Relaxed structures from a DFT study of F on O's site in amorphous Ga-Zn oxide (Ga:Zn = 1:5)

They can include metastable forms and reference structures, such as a clean host or a free molecule. Learned potentials proposed many of the starting structures, and made any amorphous part.

A periodic cell (FGa12O77Zn60, charge +1), relaxed in r2SCAN:
150
Lattice="12.3414 0 0 0 12.3414 0 0 0 12.3414" pbc="T T T"
Zn 3.488 7.574 0.021
Zn 6.297 2.587 0.309
Zn 3.159 10.243 0.314
Ga 0.253 11.701 0.279
Zn 2.801 2.801 0.518
O 0.873 3.826 0.48
Zn 6.401 11.186 0.537
O 4.827 3.76 0.719
O 4.487 11.604 0.708
Zn 11.951 8.332 0.802
O 8.06 2.202 0.881
Zn 8.844 7.984 0.939
Ga 1.517 5.488 0.992
O 9.609 12.026 1.075
F 6.764 9.006 1.247
Zn 9.201 3.782 1.315
O 0.149 6.614 1.402
O 0.045 10.199 1.418
O 0.031 0.733 1.458
Ga 6.215 7.184 1.518
O 2.845 8.729 1.473
O 7.865 6.499 1.711
Ga 8.361 0.736 1.986
Zn 0.247 2.759 2.044
O 10.242 8.652 1.967
Zn 10.455 10.596 2.087
Zn 4.454 4.915 2.23
O 7.036 11.827 2.171
O 2.385 2.385 2.283
O 10.922 3.766 2.421
O 2.561 5.301 2.503
Zn 1.527 9.799 2.618
Zn 11.496 5.62 2.725
Zn 4.359 11.78 2.698
Zn 1.606 0.71 2.82
O 4.977 6.88 2.79
Zn 11.101 0.609 3.129
O 8.179 3.879 3.232
Zn 3.871 8.49 3.204
Zn 7.02 10.243 3.311
O 2.409 11.451 3.26
Zn 8.216 5.803 3.498
O 5.051 10.047 3.461
O 4.742 1.067 3.595
O 9.186 1.238 3.57
O 0.189 1.635 3.844
Zn 3.666 2.624 3.776
Ga 9.975 8.226 3.809
O 4.994 4.109 3.877
O 10.07 6.354 3.902
O 10.448 11.314 3.906
Zn 9.802 3.086 3.957
O 8.302 8.948 4.03
Zn 6.695 3.333 4.327
Ga 2.189 5.249 4.337
O 2.23 8.989 4.271
O 0.423 5.861 4.427
Zn 5.171 5.994 4.712
O 11.411 8.717 4.805
Zn 0.76 7.803 4.873
O 7.024 5.972 4.986
O 2.34 3.53 5.076
Zn 8.86 12.216 5.075
Zn 5.584 0.509 5.185
Zn 2.388 10.919 5.178
O 7.003 11.311 5.16
Zn 0.443 2.81 5.274
O 3.387 6.281 5.26
Zn 5.167 10.26 5.445
O 10.872 3.386 5.514
Zn 11.018 5.423 5.514
Zn 11.295 10.542 5.471
O 6.305 2.206 5.824
Zn 7.993 9.686 5.823
O 5.174 8.535 6.148
O 3.998 11.683 6.149
O 0.711 11.06 6.286
Zn 3.376 7.898 6.402
Ga 7.665 6.482 6.597
O 9.629 10.62 6.561
O 8.778 0.995 6.722
O 1.46 7.942 6.711
O 9.334 5.756 6.756
Zn 10.292 2.185 6.96
Zn 2.771 3.201 7.007
O 0.948 2.27 7.085
O 7.955 8.254 7.13
Zn 0.565 0.35 7.34
O 11.99 5.333 7.342
Ga 7.17 1.7 7.352
Zn 0.633 9.496 7.539
Zn 1.321 6.279 7.623
O 6.285 6 7.774
Zn 9.637 8.97 7.81
Zn 4.32 0.159 7.942
Zn 5.819 8.107 7.907
O 11.102 0.669 8.035
O 2.562 4.839 8.126
O 6.241 0.344 8.193
Zn 0.048 3.554 8.221
Ga 10.311 5.268 8.179
Zn 9.443 11.916 8.183
O 3.656 2.028 8.306
Zn 4.322 5.653 8.328
O 3.877 7.523 8.367
O 11.416 8.668 8.429
O 10.371 3.465 8.508
O 7.556 2.906 8.698
Zn 6.842 4.603 9.033
O 1.508 9.849 9.21
O 1.212 0.439 9.27
O 9.343 10.216 9.337
Zn 2.074 2.143 9.622
O 1.176 6.853 9.615
Zn 2.61 8.299 9.567
Zn 9.192 2.45 9.723
O 10.447 6.231 9.733
O 6.32 8.629 9.675
Zn 4.788 2.574 9.824
O 4.944 4.514 9.837
Ga 11.828 7.502 9.811
O 3.951 11.623 9.782
O 8.816 0.534 9.95
Zn 11.71 0.916 9.878
Zn 6.917 0.253 10.026
O 0.745 3.589 10.025
Ga 2.104 11.34 10
Zn 1.921 5.115 10.144
Zn 5.062 10.013 10.295
Zn 10.999 10.045 10.288
Zn 7.946 9.523 10.369
O 7.592 5.426 10.586
Zn 6.645 7.099 10.77
O 5.847 1.518 11.103
O 10.693 2.103 11.055
Ga 9.224 6.008 11.142
O 3.587 9.045 11.11
O 6.702 10.891 11.07
O 3.195 2.087 11.188
O 11.464 11.686 11.155
O 11.544 8.506 11.299
O 8.542 7.802 11.434
Zn 4.181 0.44 11.534
Zn 11.667 3.683 11.579
Zn 4.662 5.04 11.634
Zn 9.752 0.415 11.667
O 1.916 11.516 11.847
O 2.715 5.796 11.891
O 10.064 4.81 12.221
O 5.367 6.82 12.257

A periodic cell (FGa12O77Zn60, charge +1), relaxed in HSE06:
150
Lattice="12.3414 0 0 0 12.3414 0 0 0 12.3414" pbc="T T T"
Zn 3.495 7.577 0.028
Zn 6.293 2.584 0.311
Zn 3.162 10.242 0.297
Ga 0.25 11.687 0.275
Zn 2.794 2.815 0.512
O 0.876 3.833 0.478
Zn 6.381 11.183 0.542
O 4.826 3.768 0.714
O 4.478 11.608 0.711
Zn 11.941 8.327 0.793
O 8.053 2.211 0.898
Ga 1.515 5.491 0.993
Zn 8.83 7.972 0.955
O 9.629 12.044 1.088
F 6.754 8.993 1.247
Zn 9.207 3.787 1.31
O 0.036 0.723 1.445
O 0.155 6.615 1.405
O 0.047 10.191 1.415
Ga 6.21 7.177 1.523
O 2.851 8.739 1.472
O 7.852 6.493 1.722
Ga 8.367 0.74 1.988
Zn 0.249 2.756 2.035
O 10.24 8.648 1.962
Zn 10.457 10.59 2.088
Zn 4.443 4.912 2.23
O 7.058 11.823 2.157
O 2.39 2.372 2.274
O 10.924 3.771 2.411
O 2.548 5.287 2.505
Zn 1.534 9.802 2.616
Zn 11.503 5.624 2.735
Zn 4.344 11.78 2.706
Zn 1.591 0.71 2.809
O 4.966 6.877 2.78
Zn 11.094 0.61 3.108
Zn 3.871 8.502 3.203
O 8.183 3.88 3.252
Zn 7.016 10.26 3.322
O 2.397 11.457 3.264
Zn 8.22 5.799 3.511
O 5.05 10.054 3.469
O 4.744 1.064 3.597
O 9.185 1.236 3.571
O 0.177 1.643 3.827
Zn 3.665 2.62 3.765
Ga 9.982 8.227 3.805
Zn 9.812 3.083 3.948
O 4.994 4.107 3.871
O 10.072 6.361 3.903
O 10.46 11.319 3.899
O 8.317 8.958 4.019
Zn 6.69 3.333 4.331
Ga 2.189 5.243 4.338
O 2.229 8.992 4.272
O 0.429 5.859 4.431
Zn 5.169 5.988 4.698
O 11.413 8.716 4.798
Zn 0.764 7.804 4.881
O 7.021 5.99 4.988
O 2.339 3.527 5.072
Zn 8.857 12.218 5.081
Zn 5.576 0.515 5.191
Zn 2.38 10.925 5.179
O 7.004 11.306 5.163
Zn 0.443 2.801 5.267
O 3.386 6.272 5.257
O 10.874 3.385 5.514
Zn 11.015 5.418 5.52
Zn 5.17 10.266 5.454
Zn 11.293 10.541 5.46
O 6.311 2.204 5.83
Zn 8.005 9.673 5.814
O 3.999 11.689 6.149
O 5.17 8.551 6.165
O 0.706 11.062 6.291
Zn 3.384 7.88 6.408
Ga 7.668 6.478 6.598
O 9.627 10.624 6.554
O 8.776 1.001 6.725
O 1.465 7.939 6.715
O 9.324 5.734 6.762
Zn 10.285 2.193 6.966
Zn 2.761 3.198 7.008
O 0.94 2.272 7.082
O 7.969 8.243 7.122
Zn 0.555 0.352 7.349
O 11.984 5.341 7.347
Ga 7.171 1.705 7.357
Zn 0.645 9.492 7.541
Zn 1.32 6.277 7.629
O 6.29 5.993 7.768
Zn 9.637 8.988 7.812
Zn 4.325 0.163 7.946
Zn 5.822 8.088 7.91
O 11.097 0.673 8.038
O 2.562 4.836 8.125
O 6.244 0.354 8.197
Zn 0.05 3.563 8.22
Ga 10.31 5.265 8.177
Zn 9.439 11.922 8.181
O 3.651 2.027 8.307
Zn 4.324 5.644 8.332
O 3.878 7.51 8.372
O 11.419 8.685 8.441
O 10.377 3.469 8.512
O 7.562 2.912 8.691
Zn 6.843 4.604 9.039
O 1.525 9.85 9.204
O 1.209 0.432 9.274
O 9.34 10.221 9.339
Zn 2.073 2.132 9.623
O 1.169 6.851 9.617
Zn 2.61 8.295 9.566
Zn 9.196 2.446 9.723
O 10.44 6.241 9.719
O 6.327 8.629 9.672
Zn 4.774 2.575 9.832
O 4.948 4.512 9.842
Ga 11.826 7.501 9.804
O 3.947 11.618 9.782
Zn 11.704 0.902 9.88
Zn 6.919 0.26 10.031
O 8.816 0.538 9.96
O 0.751 3.587 10.021
Ga 2.105 11.338 9.998
Zn 1.914 5.118 10.143
Zn 5.066 10.009 10.292
Zn 11.004 10.036 10.276
Zn 7.942 9.532 10.371
O 7.601 5.439 10.576
Zn 6.659 7.11 10.782
O 5.843 1.519 11.109
O 10.701 2.102 11.056
Ga 9.229 6.017 11.132
O 3.595 9.037 11.107
O 6.697 10.893 11.074
O 3.192 2.081 11.19
O 11.463 11.675 11.156
O 11.545 8.496 11.291
O 8.552 7.801 11.444
Zn 4.183 0.436 11.525
Zn 11.668 3.685 11.571
Zn 4.661 5.048 11.636
Zn 9.767 0.42 11.672
O 1.905 11.501 11.839
O 2.712 5.803 11.897
O 10.063 4.818 12.206
O 5.373 6.82 12.26

A periodic cell (FGa12O77Zn60, charge -1), relaxed in r2SCAN:
150
Lattice="12.3414 0 0 0 12.3414 0 0 0 12.3414" pbc="T T T"
Zn 3.528 7.57 0.032
F 9.186 10.112 0.004
Zn 6.273 2.601 0.318
Zn 3.137 10.204 0.303
Ga 0.297 11.72 0.272
O 0.916 3.832 0.486
Zn 2.875 2.804 0.565
O 4.816 3.787 0.729
Zn 6.288 10.472 0.692
O 4.508 11.496 0.747
Zn 8.889 8.176 0.809
Zn 11.984 8.325 0.838
O 8.016 2.177 0.91
Ga 1.565 5.494 0.994
O 9.859 0.055 1.347
Zn 9.192 3.752 1.326
O 0.221 0.796 1.383
O 0.159 6.581 1.393
O 0.024 10.233 1.412
Ga 6.197 7.85 1.459
O 2.78 8.708 1.471
O 7.772 6.88 1.714
Zn 0.277 2.751 2.024
O 10.309 8.627 2.006
Zn 10.366 10.59 2.02
Ga 8.253 0.723 2.059
O 7.119 11.647 2.072
Zn 4.608 5.132 2.161
O 2.43 2.401 2.339
O 10.938 3.719 2.421
O 2.645 5.339 2.48
Zn 1.495 9.836 2.615
Zn 11.491 5.588 2.708
Zn 4.341 11.764 2.707
O 5.061 7.035 2.755
Zn 1.619 0.725 2.855
Zn 11.023 0.643 2.979
O 8.217 4.018 3.149
Zn 3.828 8.516 3.212
Zn 8.164 5.966 3.332
Zn 6.993 10.174 3.334
O 2.404 11.459 3.308
O 5.018 10.073 3.55
O 4.81 1.065 3.566
O 8.948 1.278 3.699
Zn 3.784 2.69 3.727
O 0.115 1.596 3.813
O 5.03 4.205 3.815
Ga 9.988 8.198 3.804
Zn 9.749 3.077 3.939
O 10.068 6.325 3.893
O 10.428 11.35 3.885
O 8.309 8.917 4.071
O 2.168 8.986 4.245
Ga 2.241 5.241 4.309
Zn 6.777 3.657 4.43
O 0.449 5.822 4.401
Zn 5.203 6.16 4.627
O 11.402 8.688 4.831
Zn 6.06 0.661 4.872
Zn 0.751 7.763 4.871
O 7.055 5.857 4.968
O 2.356 3.525 5.07
Zn 8.941 12.183 5.125
Zn 0.437 2.784 5.228
O 3.414 6.317 5.224
Zn 2.317 10.858 5.223
O 7.02 11.315 5.152
Zn 11.262 10.53 5.428
O 10.843 3.345 5.496
Zn 11.006 5.379 5.491
Zn 5.114 10.367 5.525
O 6.45 2.313 5.794
Zn 7.988 9.652 5.845
O 5.221 8.566 6.146
O 0.623 11.03 6.299
O 3.794 11.513 6.318
Zn 3.415 7.91 6.411
Ga 7.679 6.423 6.591
O 9.606 10.598 6.57
O 1.497 7.925 6.689
O 8.769 0.937 6.802
O 9.345 5.703 6.769
O 0.923 2.229 7.041
Zn 10.276 2.159 6.963
Zn 2.738 3.176 7.014
O 7.951 8.198 7.128
O 12.01 5.267 7.303
Zn 0.545 0.315 7.357
Ga 7.167 1.703 7.379
Zn 0.563 9.439 7.519
Zn 1.292 6.277 7.613
O 6.291 5.947 7.754
Zn 9.637 8.936 7.835
Zn 4.293 0.135 7.931
Zn 5.85 8.084 7.914
O 11.084 0.65 8.064
O 2.552 4.837 8.106
O 6.209 0.391 8.243
Zn 0.065 3.5 8.225
Ga 10.356 5.248 8.183
O 11.4 8.408 8.233
Zn 9.451 11.875 8.247
O 3.616 2.015 8.328
Zn 4.32 5.626 8.315
O 3.901 7.499 8.355
O 10.394 3.435 8.504
O 7.6 2.917 8.694
Zn 6.825 4.584 9.065
O 1.524 9.814 9.13
O 1.191 0.408 9.284
O 9.336 10.166 9.348
Zn 2.599 8.262 9.538
O 1.151 6.845 9.603
Zn 2.073 2.086 9.703
Zn 9.203 2.423 9.731
O 6.323 8.577 9.695
O 4.917 4.487 9.838
O 10.505 6.147 9.77
Ga 11.802 7.54 9.793
O 3.949 11.602 9.787
Zn 11.68 0.858 9.909
Zn 4.747 2.542 9.851
O 0.774 3.57 10.025
Ga 2.108 11.289 9.959
Zn 6.91 0.211 10.103
O 8.815 0.515 10.069
Zn 1.925 5.12 10.133
Zn 5.04 9.966 10.287
Zn 7.893 9.566 10.439
O 7.567 5.332 10.65
Zn 10.622 10.05 10.767
Zn 6.677 7.074 10.86
O 5.85 1.538 11.107
O 10.712 2.132 11.058
Ga 9.224 5.936 11.14
O 3.547 9.014 11.084
O 6.592 10.873 11.128
O 11.405 11.731 11.245
O 3.205 1.989 11.255
O 8.587 7.704 11.327
O 11.569 8.496 11.315
Zn 4.279 0.35 11.574
Zn 11.702 3.688 11.596
Zn 4.712 5.081 11.635
Zn 9.752 0.527 11.818
O 1.91 11.442 11.798
O 2.722 5.8 11.866
O 10.069 4.774 12.252
O 5.372 6.831 12.312

A periodic cell (FGa12O77Zn60, charge -1), relaxed in HSE06:
150
Lattice="12.3414 0 0 0 12.3414 0 0 0 12.3414" pbc="T T T"
Zn 3.532 7.574 0.035
Zn 6.27 2.592 0.317
Zn 3.148 10.207 0.288
Ga 0.294 11.708 0.276
O 0.915 3.839 0.484
Zn 2.871 2.817 0.558
O 4.814 3.788 0.722
Zn 6.296 10.512 0.685
O 4.504 11.507 0.746
Zn 8.849 8.193 0.827
Zn 11.962 8.318 0.825
O 8.009 2.184 0.928
Ga 1.56 5.496 0.997
O 9.857 0.045 1.341
Zn 9.193 3.758 1.329
O 0.213 0.784 1.381
O 0.165 6.586 1.4
O 0.028 10.224 1.411
Ga 6.192 7.83 1.47
O 2.791 8.721 1.468
O 7.764 6.866 1.726
Zn 0.281 2.745 2.017
O 10.298 8.631 1.997
Zn 10.384 10.592 2.035
Ga 8.268 0.728 2.058
O 7.13 11.661 2.077
Zn 4.592 5.12 2.164
O 2.431 2.39 2.328
O 10.944 3.726 2.415
O 2.632 5.327 2.483
Zn 1.507 9.836 2.614
Zn 11.498 5.592 2.72
Zn 4.336 11.764 2.711
Zn 1.606 0.725 2.849
O 5.048 7.026 2.754
Zn 11.016 0.645 2.984
O 8.224 4.017 3.162
Zn 3.834 8.529 3.205
Zn 8.171 5.961 3.348
Zn 6.995 10.184 3.334
O 2.396 11.463 3.306
O 4.799 1.058 3.578
O 5.023 10.078 3.551
O 8.982 1.277 3.688
Zn 3.777 2.683 3.722
O 0.112 1.605 3.805
O 5.028 4.199 3.812
Ga 9.995 8.202 3.795
Zn 9.764 3.083 3.934
O 10.073 6.334 3.897
O 10.434 11.351 3.889
O 8.323 8.924 4.062
O 2.177 8.988 4.249
Ga 2.241 5.235 4.312
Zn 6.773 3.662 4.435
O 0.456 5.822 4.408
Zn 5.2 6.15 4.615
O 11.41 8.69 4.813
Zn 6.035 0.657 4.891
Zn 0.76 7.767 4.877
O 7.052 5.854 4.976
O 2.354 3.523 5.068
Zn 8.935 12.185 5.123
Zn 0.437 2.78 5.228
O 3.414 6.302 5.228
Zn 2.315 10.868 5.221
O 7.022 11.315 5.154
Zn 11.261 10.524 5.427
O 10.847 3.351 5.499
Zn 11.004 5.381 5.501
Zn 5.118 10.358 5.527
O 6.461 2.307 5.794
Zn 7.998 9.643 5.836
O 5.22 8.569 6.158
O 0.622 11.03 6.304
O 3.806 11.522 6.307
Zn 3.422 7.89 6.415
Ga 7.681 6.418 6.593
O 9.606 10.596 6.567
O 1.503 7.921 6.693
O 8.771 0.943 6.796
O 9.34 5.695 6.78
O 0.917 2.231 7.044
Zn 10.271 2.168 6.967
Zn 2.729 3.175 7.015
O 7.959 8.188 7.118
O 12.006 5.275 7.312
Zn 0.537 0.316 7.366
Ga 7.173 1.707 7.378
Zn 0.574 9.434 7.524
Zn 1.292 6.276 7.62
O 6.296 5.941 7.753
Zn 9.636 8.945 7.836
Zn 4.298 0.139 7.929
Zn 5.856 8.063 7.916
O 11.08 0.653 8.066
O 2.553 4.834 8.109
O 6.215 0.397 8.234
Zn 0.065 3.509 8.225
Ga 10.356 5.248 8.186
O 11.4 8.413 8.235
Zn 9.449 11.877 8.24
O 3.614 2.014 8.327
Zn 4.322 5.621 8.32
O 3.902 7.49 8.36
O 10.397 3.44 8.507
O 7.604 2.92 8.687
Zn 6.826 4.582 9.071
O 1.533 9.816 9.13
O 1.187 0.401 9.288
O 9.332 10.168 9.346
Zn 2.596 8.26 9.536
O 1.146 6.844 9.606
Zn 2.072 2.076 9.7
Zn 9.207 2.417 9.728
O 6.328 8.579 9.692
O 4.92 4.487 9.843
O 10.498 6.152 9.766
Ga 11.799 7.537 9.785
O 3.941 11.598 9.783
Zn 11.675 0.843 9.91
Zn 4.731 2.547 9.858
O 0.778 3.566 10.023
Ga 2.106 11.287 9.962
Zn 6.909 0.223 10.096
O 8.814 0.516 10.068
Zn 1.915 5.122 10.136
Zn 5.041 9.962 10.282
Zn 7.887 9.575 10.438
O 7.576 5.344 10.639
Zn 10.617 10.047 10.765
Zn 6.69 7.085 10.87
O 5.845 1.54 11.106
O 10.717 2.126 11.055
Ga 9.226 5.942 11.14
O 3.551 9.009 11.08
O 6.582 10.882 11.116
O 11.409 11.721 11.249
O 3.201 1.986 11.253
O 8.592 7.701 11.342
O 11.572 8.494 11.301
Zn 4.277 0.348 11.561
Zn 11.698 3.686 11.591
Zn 4.71 5.088 11.638
Zn 9.765 0.524 11.814
O 1.9 11.432 11.796
O 2.717 5.805 11.874
O 10.063 4.771 12.242
O 5.373 6.832 12.311
F 9.165 10.113 12.321
